Relaxed surfaces of Nb3GeS6 (P63/mcm)

Miller indices refer to the conventional cell with roughly a = 5.8 Å, c = 13.5 Å. A slab's termination, or an adsorbate's site, needn't be the most stable one. Unless it was free, the lattice is the bulk crystal's, which may come from another functional.

A (0001) slab (4 Ge, 12 Nb and 24 S atoms), relaxed in r2SCAN:
40
Lattice="5.8098 0 0 0 10.0629 0 0 0 28.3366" pbc="T T F"
Ge 5.763 0 7.835
S 1.958 0 9.183
S 4.805 1.733 9.207
S 1.944 3.366 9.228
S 1.944 6.697 9.228
S 4.805 8.33 9.207
S 4.872 5.031 9.251
Nb 5.794 0 10.756
Nb 2.86 1.682 10.782
Nb 0.043 3.36 10.79
Nb 2.927 5.031 10.76
Nb 0.043 6.703 10.79
Nb 2.86 8.381 10.782
S 1.915 0 12.333
S 4.83 1.675 12.32
S 4.854 5.031 12.346
S 4.83 8.388 12.32
S 1.951 3.356 12.353
S 1.951 6.707 12.353
Ge 5.76 0 14.12
Ge 2.955 5.031 14.217
S 3.861 0 15.991
S 0.954 1.675 15.984
S 3.885 3.357 16.017
S 0.99 5.031 16.004
S 3.885 6.706 16.017
S 0.954 8.388 15.984
Nb 2.862 1.672 17.546
Nb 2.862 8.391 17.546
Nb 5.788 0 17.576
Nb 0.044 3.35 17.555
Nb 2.921 5.031 17.58
Nb 0.044 6.713 17.555
S 3.843 0 19.086
S 0.961 1.665 19.108
S 3.909 3.299 19.129
S 3.909 6.764 19.129
S 0.961 8.397 19.108
S 0.947 5.031 19.153
Ge 2.952 5.031 20.501

A (11-23) slab (10 Ge, 30 Nb and 60 S atoms), relaxed in r2SCAN with the first 40 atoms held:
100
Lattice="10.0629 0 0 5.0314 16.1161 0 0 0 26.5958" pbc="T T F"
Ge 5.031 15.535 11.233
Nb 6.709 11.113 11.844
Nb 10.063 11.113 11.844
Nb 13.417 11.113 11.844
S 5.031 12.946 11.875
S 8.383 12.948 11.871
S 11.743 12.948 11.871
S 3.352 4.627 12.281
S 6.711 4.627 12.281
S 10.063 4.629 12.277
Ge 5.031 6.691 12.455
S 3.352 8.756 12.629
S 6.711 8.756 12.629
S 10.063 8.753 12.633
S 1.68 0.434 13.039
S 5.031 0.437 13.035
S 8.383 0.434 13.039
Nb 3.354 2.269 13.066
Nb 6.709 2.269 13.066
Nb 10.063 2.269 13.066
Ge 10.063 13.964 13.677
Nb 5.031 9.542 14.288
Nb 8.386 9.542 14.288
Nb 11.74 9.542 14.288
S 6.711 11.378 14.315
S 10.063 11.375 14.319
S 13.414 11.378 14.315
S 1.68 3.056 14.725
S 5.031 3.059 14.721
S 8.383 3.056 14.725
Ge 10.063 5.12 14.899
S 5.031 7.182 15.077
S 8.383 7.185 15.073
S 11.743 7.185 15.073
Nb 1.677 0.699 15.51
Nb 5.031 0.699 15.51
Nb 8.386 0.699 15.51
S 5.031 14.982 15.479
S 8.383 14.979 15.483
S 11.743 14.979 15.483
S 2.009 5.941 6.418
S 8.054 5.941 6.418
S 10.063 7.938 7.467
Ge 5.031 10.264 7.745
S 6.649 11.999 7.708
S 13.477 11.999 7.708
S 10.063 12.283 7.82
S 5.031 3.578 8.022
Nb 10.063 5.415 8.054
S 1.584 3.442 8.193
S 8.479 3.442 8.193
Nb 3.17 5.213 8.223
Nb 6.893 5.213 8.223
Ge 5.031 0.739 9.06
Nb 5.031 12.753 9.401
Nb 8.374 12.782 9.432
Nb 11.751 12.782 9.432
S 6.656 14.592 9.438
S 13.47 14.592 9.438
Ge 10.063 8.251 9.611
S 5.031 6.221 9.658
S 8.403 6.161 9.824
S 11.723 6.161 9.824
S 10.063 14.664 9.843
S 5.031 10.316 10.206
S 8.392 10.395 10.159
S 11.734 10.395 10.159
S 3.393 1.961 10.588
S 6.67 1.961 10.588
S 10.063 1.979 10.619
Nb 1.689 3.802 10.625
Nb 5.031 3.837 10.599
Nb 8.374 3.802 10.625
Ge 5.031 12.041 15.931
Nb 3.334 7.937 16.783
Nb 6.729 7.937 16.783
Nb 10.063 7.978 16.783
S 5.031 9.752 16.799
S 8.355 9.849 16.752
S 11.771 9.849 16.752
Ge 5.031 3.228 17.105
S 3.269 1.527 17.23
S 6.794 1.527 17.23
S 10.063 1.425 17.264
S 3.32 5.528 17.51
S 6.743 5.528 17.51
S 10.063 5.57 17.553
Nb 5.031 15.227 17.783
Nb 8.539 15.372 17.835
Nb 11.587 15.372 17.835
Ge 10.063 10.567 18.284
S 6.805 13.97 18.692
S 13.321 13.97 18.692
Nb 5.031 6.616 18.9
Nb 8.343 6.618 18.946
Nb 11.783 6.618 18.946
S 3.366 8.344 19.303
S 6.697 8.344 19.303
S 10.063 8.324 19.328
S 10.063 15.589 19.616

A (11-23) slab (10 Ge, 30 Nb and 60 S atoms), relaxed in r2SCAN with the first 39 atoms held:
100
Lattice="10.0629 0 0 5.0314 16.1161 0 0 0 26.8238" pbc="T T F"
Nb 1.677 1.28 11.666
Nb 5.031 1.28 11.666
Nb 8.386 1.28 11.666
S 3.352 3.116 11.693
S 6.711 3.116 11.693
S 10.063 3.113 11.697
S 6.711 10.91 12.103
S 10.063 10.913 12.099
S 13.414 10.91 12.103
Ge 5.031 12.974 12.277
S 6.711 15.039 12.451
S 10.063 15.036 12.455
S 13.414 15.039 12.451
S 5.031 6.72 12.857
S 8.383 6.717 12.861
S 11.743 6.717 12.861
Nb 3.354 8.553 12.888
Nb 6.709 8.553 12.888
Nb 10.063 8.553 12.888
Ge 5.031 4.131 13.499
S 1.68 1.545 14.137
S 5.031 1.542 14.141
S 8.383 1.545 14.137
Nb 5.031 15.825 14.11
Nb 8.386 15.825 14.11
Nb 11.74 15.825 14.11
S 5.031 9.342 14.543
S 8.383 9.339 14.547
S 11.743 9.339 14.547
Ge 10.063 11.404 14.721
S 5.031 13.465 14.899
S 8.383 13.468 14.895
S 11.743 13.468 14.895
S 3.352 5.146 15.305
S 6.711 5.146 15.305
S 10.063 5.149 15.301
Nb 5.031 6.982 15.332
Nb 8.386 6.982 15.332
Nb 11.74 6.982 15.332
S 1.629 2.063 7.5
S 8.434 2.063 7.5
Ge 10.063 0.356 7.595
S 5.031 2.282 7.611
S 5.031 9.79 7.877
S 8.371 9.762 7.87
S 11.755 9.762 7.87
Nb 6.713 11.499 8.253
Nb 10.063 11.454 8.303
Nb 13.413 11.499 8.253
Ge 5.031 7.024 8.92
S 1.624 4.687 9.143
S 8.439 4.687 9.143
Nb 10.063 2.83 9.185
Nb 3.382 2.89 9.246
Nb 6.681 2.89 9.246
S 5.031 4.767 9.543
S 5.031 12.588 9.639
S 8.363 12.56 9.67
S 11.763 12.56 9.67
S 10.063 0.438 10.049
S 3.306 0.528 9.964
S 6.757 0.528 9.964
Ge 10.063 14.95 10.027
S 3.382 8.26 10.416
S 6.681 8.26 10.416
S 10.063 8.293 10.431
Nb 8.384 10.131 10.392
Nb 11.742 10.131 10.392
Nb 5.031 10.152 10.385
Ge 10.063 5.462 10.802
Ge 10.063 2.824 16.189
Nb 6.712 14.25 16.606
Nb 10.063 14.22 16.612
Nb 13.414 14.25 16.606
S 5.031 16.096 16.566
S 8.42 16.113 16.591
S 11.706 16.113 16.591
S 10.063 7.75 16.978
Ge 5.031 9.386 16.991
S 3.31 7.69 17.057
S 6.753 7.69 17.057
S 5.031 3.407 17.325
S 6.725 11.814 17.303
S 10.063 11.783 17.347
S 13.401 11.814 17.303
S 1.593 3.521 17.843
S 8.469 3.521 17.843
Nb 3.39 5.306 17.778
Nb 6.673 5.306 17.778
Nb 10.063 5.492 17.955
Ge 5.031 1.254 18.125
Nb 5.031 12.912 18.682
Nb 8.369 12.857 18.733
Nb 11.757 12.857 18.733
S 10.063 14.549 19.123
S 6.725 14.602 19.125
S 13.4 14.602 19.125
S 5.031 5.803 19.418
S 8.325 6.089 19.424
S 11.8 6.089 19.424

A (11-22) slab (8 Ge, 24 Nb and 48 S atoms), relaxed in r2SCAN with the first 32 atoms held:
80
Lattice="10.0629 0 0 0 14.7491 0 0 0 25.4601" pbc="T T F"
S 0 3.784 11.122
S 3.352 3.785 11.118
S 6.711 3.785 11.118
Nb 1.677 1.971 11.395
Nb 5.031 1.971 11.395
Nb 8.386 1.971 11.395
Nb 0 9.345 11.395
Nb 3.354 9.345 11.395
Nb 6.709 9.345 11.395
S 1.68 7.531 11.673
S 5.031 7.533 11.668
S 8.383 7.531 11.673
S 1.68 14.525 12.56
S 5.031 14.523 12.564
S 8.383 14.525 12.56
Ge 5.031 5.086 12.73
Ge 0 12.461 12.73
S 1.68 10.396 12.9
S 5.031 10.398 12.896
S 8.383 10.396 12.9
S 1.68 2.641 13.788
S 5.031 2.639 13.792
S 8.383 2.641 13.788
Nb 0 0.827 14.065
Nb 3.354 0.827 14.065
Nb 6.709 0.827 14.065
Nb 1.677 8.201 14.065
Nb 5.031 8.201 14.065
Nb 8.386 8.201 14.065
S 0 6.388 14.338
S 3.352 6.387 14.343
S 6.711 6.387 14.343
S 1.745 11.591 6.882
S 8.318 11.591 6.882
S 5.031 2.433 7.189
S 5.031 11.973 7.165
S 1.772 4.098 7.707
S 8.291 4.098 7.707
Ge 0 12.852 7.728
Nb 3.488 2.94 8.892
Nb 6.574 2.94 8.892
Nb 0 3.133 8.884
S 3.371 8.569 8.937
S 6.692 8.569 8.937
S 0 8.722 8.887
Nb 1.838 10.405 8.855
Nb 5.031 10.38 8.867
Nb 8.225 10.405 8.855
Ge 5.031 13.177 9.125
S 0 0.948 9.814
S 3.306 0.838 9.891
S 6.757 0.838 9.891
S 0 11.654 10.091
Ge 0 6.625 10.155
S 3.334 11.605 10.283
S 6.729 11.605 10.283
S 3.324 13.37 15.203
S 6.739 13.37 15.203
Ge 0 3.519 15.3
S 0 13.41 15.434
S 0 9.318 15.604
S 3.375 9.308 15.602
S 6.688 9.308 15.602
Ge 5.031 11.366 15.695
S 3.436 1.617 16.403
S 6.627 1.617 16.403
S 0 1.456 16.624
Nb 3.477 7.135 16.56
Nb 6.586 7.135 16.56
Nb 0 7.222 16.599
Nb 1.918 14.573 16.683
Nb 8.145 14.573 16.683
Nb 5.031 14.369 16.766
S 5.031 5.577 17.394
S 5.031 11.998 17.774
S 1.732 6.997 18.159
S 8.33 6.997 18.159
S 3.136 14.287 18.698
S 6.927 14.287 18.698
Ge 5.031 1.087 18.986

A (11-22) slab (8 Ge, 24 Nb and 48 S atoms), relaxed in r2SCAN with the first 32 atoms held:
80
Lattice="10.0629 0 0 0 14.7491 0 0 0 25.2941" pbc="T T F"
S 1.68 2.641 11.118
S 5.031 2.639 11.122
S 8.383 2.641 11.118
Nb 0 0.827 11.395
Nb 3.354 0.827 11.395
Nb 6.709 0.827 11.395
Nb 1.677 8.201 11.395
Nb 5.031 8.201 11.395
Nb 8.386 8.201 11.395
S 0 6.388 11.668
S 3.352 6.387 11.673
S 6.711 6.387 11.673
S 0 13.379 12.564
S 3.352 13.381 12.56
S 6.711 13.381 12.56
Ge 0 3.942 12.73
Ge 5.031 11.316 12.73
S 0 9.254 12.896
S 3.352 9.252 12.9
S 6.711 9.252 12.9
S 0 1.495 13.792
S 3.352 1.497 13.788
S 6.711 1.497 13.788
Nb 0 7.057 14.065
Nb 3.354 7.057 14.065
Nb 6.709 7.057 14.065
Nb 1.677 14.431 14.065
Nb 5.031 14.431 14.065
Nb 8.386 14.431 14.065
S 1.68 5.242 14.343
S 5.031 5.244 14.338
S 8.383 5.242 14.343
S 3.176 9.444 6.486
S 6.887 9.444 6.486
Ge 5.031 10.828 6.895
S 3.304 2.054 7.305
S 6.759 2.054 7.305
Ge 0 7.151 7.275
S 0 11.401 7.518
S 0 3.419 8.038
Nb 0 9.399 8.769
Nb 3.431 9.381 8.796
Nb 6.632 9.381 8.796
Nb 5.031 1.801 8.863
Nb 1.568 1.889 8.904
Nb 8.495 1.889 8.904
S 1.692 7.554 8.936
S 5.031 7.564 8.923
S 8.371 7.554 8.936
Ge 0 12.281 9.649
S 1.653 14.47 9.857
S 5.031 14.454 9.86
S 8.41 14.47 9.857
Ge 5.031 5.469 10.213
S 1.73 10.423 10.247
S 8.333 10.423 10.247
S 5.031 10.468 10.307
S 1.661 12.253 15.244
S 8.402 12.253 15.244
Ge 5.031 2.408 15.299
S 5.031 12.25 15.42
S 5.031 8.095 15.646
S 1.719 8.19 15.578
S 8.344 8.19 15.578
Ge 0 10.33 15.75
S 1.588 0.45 16.41
S 8.474 0.45 16.41
S 5.031 0.353 16.607
Nb 5.031 5.911 16.57
Nb 1.543 6.077 16.576
Nb 8.52 6.077 16.576
Nb 3.157 13.428 16.672
Nb 6.906 13.428 16.672
Nb 0 13.289 16.883
S 3.265 4.914 17.737
S 6.798 4.914 17.737
S 0 10.893 17.845
S 0 6.585 18.27
S 2.005 13.025 18.579
S 8.057 13.025 18.579

A (11-20) slab (8 Ge, 24 Nb and 48 S atoms), relaxed in r2SCAN with the first 34 atoms held:
80
Lattice="10.0629 0 0 0 13.5566 0 0 0 26.4043" pbc="T T F"
S 0 1.831 11.269
S 3.352 1.831 11.265
S 6.711 1.831 11.265
S 0 4.948 11.269
S 3.352 4.948 11.265
S 6.711 4.948 11.265
Ge 5.031 0 12.235
Nb 1.677 3.389 12.235
Nb 5.031 3.389 12.235
Nb 8.386 3.389 12.235
Ge 5.031 6.778 12.235
Nb 1.677 10.167 12.235
Nb 5.031 10.167 12.235
Nb 8.386 10.167 12.235
S 0 8.609 13.2
S 3.352 8.609 13.204
S 6.711 8.609 13.204
S 0 11.726 13.2
S 3.352 11.726 13.204
S 6.711 11.726 13.204
S 1.68 1.831 14.17
S 5.031 1.831 14.174
S 8.383 1.831 14.17
S 1.68 4.948 14.17
S 5.031 4.948 14.174
S 8.383 4.948 14.17
Ge 0 0 15.14
Nb 0 3.389 15.14
Nb 3.354 3.389 15.14
Nb 6.709 3.389 15.14
Ge 0 6.778 15.14
Nb 0 10.167 15.14
Nb 3.354 10.167 15.14
Nb 6.709 10.167 15.14
S 1.665 10.168 7.58
S 5.031 10.167 7.637
S 8.398 10.168 7.579
S 1.636 1.873 8.243
S 8.426 1.874 8.243
S 1.637 4.905 8.243
S 8.426 4.905 8.243
S 5.031 1.827 8.46
S 5.032 4.953 8.461
Ge -0.001 0.426 9.176
Ge 0 6.353 9.176
Nb 0 3.389 9.266
Nb 3.411 3.389 9.308
Nb 6.651 3.39 9.308
Nb 0.001 10.168 9.335
Nb 3.305 10.168 9.327
Nb 6.759 10.167 9.327
S 1.687 8.59 10.331
S 5.031 8.566 10.302
S 8.377 8.589 10.331
S 1.687 11.746 10.331
S 8.376 11.745 10.33
S 5.032 11.769 10.302
S 5.025 8.528 15.998
S 5.038 11.807 15.997
S 8.38 8.555 16.127
S 1.684 11.78 16.125
S 1.716 8.583 16.17
S 8.347 11.752 16.169
S 3.359 1.71 17.079
S 6.726 1.734 17.065
S 10.057 1.753 17.121
S 0.007 5.025 17.122
S 3.337 5.044 17.065
S 6.704 5.068 17.079
Nb 5.032 3.389 17.647
Nb 1.729 3.375 17.689
Nb 8.334 3.403 17.689
Nb 5.031 10.168 17.821
Nb 8.252 10.098 17.89
Nb 1.811 10.239 17.89
Ge 4.678 7.563 18.252
Ge 5.385 12.773 18.251
S 6.567 8.78 19.117
S 3.495 11.558 19.117
S 0 10.166 19.44
